Monoclinic KRbSn2S2O from first principles

KRbSn2S2O was modelled from CsRbSn2O3 (R-3m; itself a constructed crystal) by replacing Cs by K, then replacing 66.7% of the O by S in an ordered pattern.

Method
Structure relaxed by HSE06 in the program VASP. Relaxed separately: r2SCAN (VASP) and the machine-learned potential MACE-MPA-0.

Computing times, on virtual CPUs of a shared Intel Xeon server
Method | k-points | One run
HSE06 (VASP) | 3×3×3 | 8.1 min on 8 CPUs
r2SCAN (VASP) | 5×5×5 | 4.1 min on 2 CPUs
SCAN (VASP) | 5×5×5 | 6.4 min on 1 CPU
TASK (VASP) | 5×5×5 | 17 min on 2 CPUs
r2SCAN0 (VASP) | 3×3×3 | 1.9 min on 16 CPUs
MACE-MPA-0 | n/a | under 1 s on 1 CPU
One run is the wall time to compute the 7-atom cell from scratch, at fixed geometry with those k-points, plus any analysis of its bands, orbitals and charges, which differs between methods. Semilocal runs correct the energies, forces and stresses of HSE06 (VASP) for a coarse k-mesh, and a single run's time leaves them out.

A machine-learned potential finds that this structure, once disturbed, distorts and gains at least 20 meV per atom. The formation energy's elemental references include the S8 molecule. The HSE06 k-mesh is coarse, which can put its gap about 0.05 eV off.

Structure
The crystal is monoclinic (C2/m). Its primitive cell in POSCAR format:
KRbSn2S2O
1.0
1.8813 5.0513 -3.7964
-3.8587 5.0841 0
1.8813 5.0513 3.7964
S O Rb Sn K
2 1 1 2 1
Direct
0 0 0.5
0.5 0 0
0 0.5 0
0.5 0.5 0.5
0.2206 0.2916 0.2206
0.7794 0.7084 0.7794
0 0 0

Stability
At 0 K, MACE-MPA-0 finds it unstable, with imaginary vibration at the zone centre (down to 60i cm⁻¹).

Properties
Property | HSE06 | r2SCAN | MACE-MPA-0
Band gap (eV) | 1.41 | 1.14 | n/a
Formation energy (eV/atom) | −0.990 | −1.104 | −1.006
Volume per atom (Å³) | 31.52 | 30.99 | 32.75
Bulk modulus (GPa) | n/a | n/a | 20
Harmonic-mean electron mass (m_e) | 0.264 | 0.265 | n/a
Harmonic-mean hole mass (m_e) | 0.32 | 0.31 | n/a

In HSE06 the gap is direct; the valence edge is mainly Sn p, S p and Sn s; the conduction edge is mainly Sn p and Sn s. r2SCAN0 typically makes a semiconductor's gap 0.7 eV too wide. The hybrid r2SCAN0 in the program VASP disagrees on the band gap, giving 2.21 eV. Local-orbital LDA in the program SIESTA disagrees on the band gap, giving 0.58 eV.